Relaxed structures from a DFT study of the aqueous cleavage of the Si-N bond of SiF3-NH2 (a cluster model of silicon nitride) by F⁻; 3 further explicit waters

They can include metastable forms and fragments. Learned potentials proposed many of the starting structures.

The reactants' complex (4 F, 8 H, 1 N, 3 O and 1 Si atoms, charge -1, singlet), relaxed in B3LYP-D4 in a continuum of water:
17
pbc="F F F"
F 0.997 0.676 -2.147
Si -0.55 0.97 -1.873
F -1.142 1.514 -3.251
F -0.499 2.231 -0.892
N -1.431 -0.314 -1.328
F -0.761 -1.592 1.014
O 1.947 0.956 1.175
O 1.698 -1.698 0.262
O -0.684 0.714 2.164
H -2.215 -0.687 -1.858
H -1.22 -0.836 -0.455
H 1.04 1.002 1.553
H 1.987 0.038 0.826
H 0.744 -1.721 0.572
H 2.163 -2.339 0.819
H -0.764 -0.188 1.734
H -1.309 1.277 1.684

The products' complex (4 F, 8 H, 1 N, 3 O and 1 Si atoms, charge -1, singlet), relaxed in B3LYP-D4 in a continuum of water:
17
pbc="F F F"
F -2.911 0.022 -0.982
Si -1.608 0.511 0.04
F -0.609 0.661 -1.352
F -2.134 2.148 -0.147
N 2.091 0.442 0.034
F -2.654 0.335 1.404
O -1.05 -1.152 0.222
O -0.282 1.093 1.089
O 1.205 -2.154 -0.689
H 2.849 0.459 0.722
H 1.944 -0.532 -0.312
H 1.098 -2.324 -1.636
H -1.394 -1.557 1.028
H 2.339 1.05 -0.752
H -0.361 2.045 1.236
H 0.31 -1.817 -0.376
H 1.167 0.769 0.473

An intermediate (4 F, 8 H, 1 N, 3 O and 1 Si atoms, charge -1, singlet), relaxed in B3LYP-D4 in a continuum of water:
17
pbc="F F F"
F -0.327 -0.629 -2.898
Si 0.116 -0.857 -1.28
F 1.706 -1.305 -1.711
F -1.451 -0.436 -0.727
N 0.624 -1.239 0.588
F -0.374 -2.491 -1.356
O 0.599 0.81 -1.051
O 0.285 2.133 1.264
O -2.08 0.711 1.723
H -0.127 -1.03 1.252
H 1.434 -0.687 0.88
H 0.416 1.678 0.386
H 0.139 3.065 1.046
H 1.491 0.973 -1.386
H -1.282 1.286 1.686
H -2.035 0.244 0.867
H 0.869 -2.224 0.716

An intermediate (4 F, 8 H, 1 N, 3 O and 1 Si atoms, charge -1, singlet), relaxed in B3LYP-D4 in a continuum of water:
17
pbc="F F F"
F -0.704 -1.812 -0.764
Si 0.774 -1.762 0.116
F -0.072 -1.298 1.445
F 0.891 -3.391 -0.054
N 1.412 -0.591 -0.976
F 2.206 -1.757 1.027
O -2.712 0.108 -0.677
O -1.65 1.996 1.085
O 0.959 1.935 0.266
H 2.423 -0.492 -1.042
H 1.108 1.068 -0.197
H 0.972 -0.478 -1.887
H -2.013 -0.572 -0.716
H -1.66 1.672 1.998
H -2.366 0.773 -0.038
H -0.695 1.99 0.821
H 1.128 2.612 -0.407

The reactants' complex (4 F, 8 H, 1 N, 3 O and 1 Si atoms, charge -1, singlet), relaxed in B3LYP-D4 in a continuum of water:
17
pbc="F F F"
F 0.977 0.768 -2.169
Si -0.582 0.955 -1.853
F -1.186 1.573 -3.194
F -0.596 2.113 -0.756
N -1.435 -0.378 -1.378
F -0.811 -1.527 1.038
O 1.976 0.946 1.215
O 1.639 -1.678 0.255
O -0.677 0.781 2.178
H -1.897 -0.972 -2.064
H -1.251 -0.856 -0.474
H 1.072 1.013 1.594
H 1.987 0.035 0.847
H 0.689 -1.685 0.579
H 2.096 -2.343 0.79
H -0.779 -0.119 1.747
H -1.223 1.376 1.645

An intermediate (4 F, 8 H, 1 N, 3 O and 1 Si atoms, charge -1, singlet), relaxed in B3LYP-D4 in a continuum of water:
17
pbc="F F F"
F -2.616 -0.272 0.473
Si -1.274 -0.988 -0.292
F 0.09 -1.522 -1.162
F -1.762 -2.564 0.103
N -0.245 -0.719 1.173
F -2.18 -1.039 -1.743
O -0.837 0.851 -0.908
O 1.535 1.269 1.46
O 1.713 1.483 -1.188
H 0.134 1.045 -1.087
H 0.393 -1.506 1.306
H 2.255 0.877 1.976
H -0.816 -0.677 2.019
H 0.835 0.52 1.357
H -1.311 1.054 -1.731
H 1.836 1.425 -0.2
H 2.248 0.763 -1.557
